Relaxed structures: P-4m2 AlInP2(100) [zincblende (110)] on Pnma SrV2O6(001)

3 cells of AlInP2(100) on 2 of SrV2O6(001), with [011] along [010]; the film is strained by +4.9% and −1.6% in the plane and −1.0% along its normal. The learned potential PET-MAD placed the film on the substrate, for up to three pairs of terminations. DFT then relaxed up to 6 Å on each side of the interface, with the rest of the substrate held and the rest of the film rigid, and the same atoms of each slab alone.

The strained slab of P-4m2 AlInP2(100) [zincblende (110)] alone (15 Al, 15 In and 30 P atoms), relaxed in r2SCAN+rVV10:
60
Lattice="7.2916 0 0 0 9.6631 0 0 0 32" pbc="T T F"
P 4.77 1.671 6.929
P 2.34 4.893 6.929
P 7.2 8.113 6.929
Al 6.818 0.669 7.581
Al 4.388 3.89 7.58
Al 1.957 7.112 7.58
In 3.474 0.908 9.01
In 1.043 4.129 9.01
In 5.905 7.35 9.01
P 0.986 1.612 9.159
P 5.847 4.833 9.159
P 3.417 8.054 9.159
Al 7.108 0.876 11.119
P 4.811 1.721 11.07
Al 4.677 4.097 11.119
P 2.381 4.942 11.07
Al 2.247 7.318 11.119
P 7.242 8.163 11.07
In 3.456 0.917 13.076
P 0.963 1.606 13.072
In 1.025 4.138 13.076
P 5.824 4.827 13.072
In 5.886 7.359 13.076
P 3.394 8.048 13.072
Al 7.12 0.892 15.052
P 4.83 1.746 15.054
Al 4.689 4.113 15.052
P 2.399 4.967 15.054
Al 2.259 7.334 15.052
P 7.26 8.188 15.054
In 3.456 0.917 17.034
P 0.963 1.606 17.031
In 1.025 4.138 17.034
P 5.824 4.827 17.031
In 5.886 7.359 17.034
P 3.394 8.048 17.031
Al 7.12 0.892 19.01
P 4.83 1.746 19.013
Al 4.689 4.113 19.01
P 2.399 4.967 19.013
Al 2.259 7.334 19.01
P 7.26 8.188 19.013
In 3.438 0.917 20.961
P 0.935 1.6 20.999
In 1.008 4.138 20.961
P 5.796 4.821 20.999
In 5.869 7.359 20.961
P 3.365 8.042 20.999
Al 7.111 0.865 23.019
P 4.819 1.721 22.99
Al 4.68 4.086 23.019
P 2.388 4.942 22.99
Al 2.249 7.307 23.019
P 7.249 8.163 22.99
In 3.086 0.703 24.495
In 0.655 3.924 24.495
In 5.516 7.145 24.495
P 0.81 1.519 25.071
P 5.671 4.74 25.071
P 3.24 7.961 25.071

The interface (15 Al, 15 In, 72 O, 30 P, 12 Sr and 24 V atoms), relaxed in r2SCAN+rVV10:
168
Lattice="7.2916 0 0 0 9.6631 0 0 0 51.2" pbc="T T F"
O 0.914 5.756 6.623
O 4.56 5.756 6.623
O 2.735 7.846 7.023
O 6.38 7.846 7.023
V 0.914 7.253 7.333
V 4.559 7.253 7.333
O 2.737 1.723 7.39
O 6.383 1.723 7.39
O 0.912 9.375 7.355
O 4.558 9.375 7.355
V 2.74 0.059 7.773
V 6.386 0.059 7.773
Sr 0.911 3.503 7.814
Sr 4.557 3.503 7.814
O 0.914 6.96 8.922
O 4.56 6.96 8.922
O 2.736 4.526 9.278
O 6.382 4.526 9.278
O 2.739 9.489 9.407
O 6.385 9.489 9.407
O 0.914 2.119 9.824
O 4.56 2.119 9.824
V 2.733 4.864 10.895
V 6.379 4.864 10.895
Sr 0.913 8.419 10.93
Sr 4.559 8.419 10.93
O 2.736 6.506 11.131
O 6.382 6.506 11.131
V 0.91 2.475 11.394
V 4.556 2.475 11.394
O 0.912 4.525 11.361
O 4.558 4.525 11.361
O 2.735 2.96 11.68
O 6.381 2.96 11.68
O 0.911 0.998 12.201
O 4.557 0.998 12.201
O 2.734 8.665 12.759
O 6.38 8.665 12.759
O 0.911 6.711 13.306
O 4.557 6.711 13.306
O 2.734 5.145 13.597
O 6.38 5.145 13.597
V 2.734 7.193 13.595
V 6.38 7.193 13.595
O 0.911 3.147 13.808
O 4.557 3.147 13.808
Sr 2.734 1.269 13.999
Sr 6.38 1.269 13.999
V 0.911 4.801 14.062
V 4.557 4.801 14.062
O 2.734 7.565 15.171
O 6.38 7.565 15.171
O 0.911 0.264 15.542
O 4.557 0.264 15.542
O 0.911 5.096 15.687
O 4.557 5.096 15.687
O 2.734 2.733 16.058
O 6.38 2.733 16.058
Sr 2.734 6.101 17.23
Sr 6.38 6.101 17.23
V 0.911 9.632 17.167
V 4.557 9.632 17.167
O 0.911 7.979 17.421
O 4.557 7.979 17.421
O 2.734 0.314 17.633
O 6.38 0.314 17.633
V 2.734 2.361 17.634
V 6.38 2.361 17.634
O 0.911 1.88 17.923
O 4.557 1.88 17.923
O 2.734 3.834 18.47
O 6.38 3.834 18.47
O 0.911 5.83 19.028
O 4.557 5.83 19.028
O 2.739 7.772 19.611
O 6.378 7.788 19.564
V 0.906 7.3 19.862
V 4.568 7.29 19.863
O 0.909 9.346 19.872
O 4.561 9.335 19.951
O 2.732 1.661 20.082
O 6.377 1.672 20.128
Sr 0.913 3.568 20.242
Sr 4.556 3.613 20.303
V 2.726 0.026 20.369
V 6.393 0.029 20.375
O 4.625 6.858 21.416
O 0.854 6.951 21.433
O 2.654 4.53 21.752
O 6.511 4.678 21.929
O 2.677 9.384 21.996
O 6.444 9.375 22.002
O 4.449 2.055 22.274
O 0.985 2.153 22.318
V 2.799 4.881 23.373
Sr 4.561 8.314 23.352
O 2.721 6.538 23.547
Sr 0.929 8.262 23.532
V 6.459 4.768 23.559
O 4.519 4.524 23.743
V 4.484 2.451 23.83
V 0.854 2.638 23.83
O 6.298 2.898 24.08
O 1.022 4.559 24.166
O 6.39 6.663 24.198
O 2.771 2.949 24.269
O 4.53 0.922 24.669
O 0.803 0.969 24.925
In 5.813 6.845 26.326
P 3.444 7.795 26.293
P 1.265 1.421 26.427
P 5.876 4.411 26.538
In 3.683 0.591 26.601
In 1.002 3.964 26.7
P 0.135 7.869 28.15
Al 0.009 0.561 28.33
Al 2.475 7.123 28.311
P 2.651 4.74 28.394
P 5.082 1.476 28.461
Al 4.922 3.84 28.518
P 1.169 1.326 30.296
In 6.117 7.138 30.261
P 3.588 7.762 30.337
In 3.652 0.61 30.375
In 1.227 3.868 30.35
P 6.057 4.609 30.432
Al 0.037 0.61 32.319
P 5.039 1.464 32.321
Al 4.899 3.831 32.319
P 2.608 4.685 32.321
Al 2.468 7.052 32.319
P 0.178 7.906 32.321
In 3.665 0.635 34.301
P 1.173 1.323 34.298
In 1.235 3.856 34.301
P 6.034 4.545 34.298
In 6.096 7.077 34.301
P 3.603 7.766 34.298
Al 0.037 0.61 36.277
P 5.039 1.464 36.28
Al 4.899 3.831 36.277
P 2.608 4.685 36.28
Al 2.468 7.052 36.277
P 0.178 7.906 36.28
In 3.665 0.635 38.26
P 1.173 1.323 38.256
In 1.235 3.856 38.26
P 6.034 4.545 38.256
In 6.096 7.077 38.26
P 3.603 7.766 38.256
Al 0.03 0.593 40.209
Al 4.891 3.814 40.209
Al 2.46 7.035 40.209
P 5.024 1.437 40.264
P 2.593 4.658 40.264
P 0.163 7.879 40.264
P 1.197 1.33 42.171
P 6.058 4.551 42.171
P 3.627 7.772 42.171
In 3.681 0.625 42.322
In 1.251 3.846 42.322
In 6.112 7.068 42.322
Al 7.028 0.379 43.743
Al 4.597 3.6 43.743
Al 2.167 6.821 43.743
P 4.979 1.383 44.402
P 2.549 4.604 44.402
P 0.118 7.825 44.402

The strained slab of P-4m2 AlInP2(100) [zincblende (110)] alone (15 Al, 15 In and 30 P atoms), relaxed in r2SCAN+rVV10:
60
Lattice="7.2916 0 0 0 9.6631 0 0 0 32" pbc="T T F"
P 1.259 1.397 6.928
P 6.12 4.618 6.928
P 3.689 7.839 6.928
In 3.546 0.583 7.492
In 1.115 3.804 7.492
In 5.976 7.025 7.492
Al 0.274 0.756 8.977
P 5.268 1.602 9.012
Al 5.135 3.977 8.977
P 2.838 4.823 9.012
Al 2.705 7.198 8.977
P 0.407 8.044 9.012
In 3.881 0.791 11.029
P 1.377 1.476 11.005
In 1.451 4.012 11.029
P 6.238 4.697 11.005
In 6.312 7.233 11.029
P 3.808 7.918 11.005
Al 0.266 0.761 12.99
P 5.267 1.615 12.993
Al 5.127 3.982 12.99
P 2.837 4.836 12.993
Al 2.696 7.203 12.99
P 0.406 8.057 12.993
In 3.893 0.786 14.973
P 1.401 1.475 14.969
In 1.463 4.007 14.973
P 6.262 4.696 14.969
In 6.324 7.228 14.973
P 3.832 7.917 14.969
Al 0.266 0.761 16.949
Al 5.127 3.982 16.949
Al 2.696 7.203 16.949
P 5.267 1.615 16.951
P 2.837 4.836 16.951
P 0.406 8.057 16.951
In 3.893 0.786 18.931
P 1.401 1.475 18.928
In 1.463 4.007 18.931
P 6.262 4.696 18.928
In 6.324 7.228 18.931
P 3.832 7.917 18.928
Al 0.258 0.744 20.881
P 5.252 1.589 20.936
Al 5.119 3.965 20.881
P 2.822 4.809 20.936
Al 2.688 7.186 20.881
P 0.391 8.031 20.936
P 1.425 1.481 22.843
P 6.286 4.702 22.843
P 3.856 7.923 22.843
In 3.91 0.777 22.993
In 1.479 3.998 22.993
In 6.34 7.219 22.993
Al 7.256 0.53 24.415
Al 4.825 3.751 24.415
Al 2.395 6.972 24.415
P 5.208 1.534 25.074
P 2.777 4.755 25.074
P 0.347 7.976 25.074
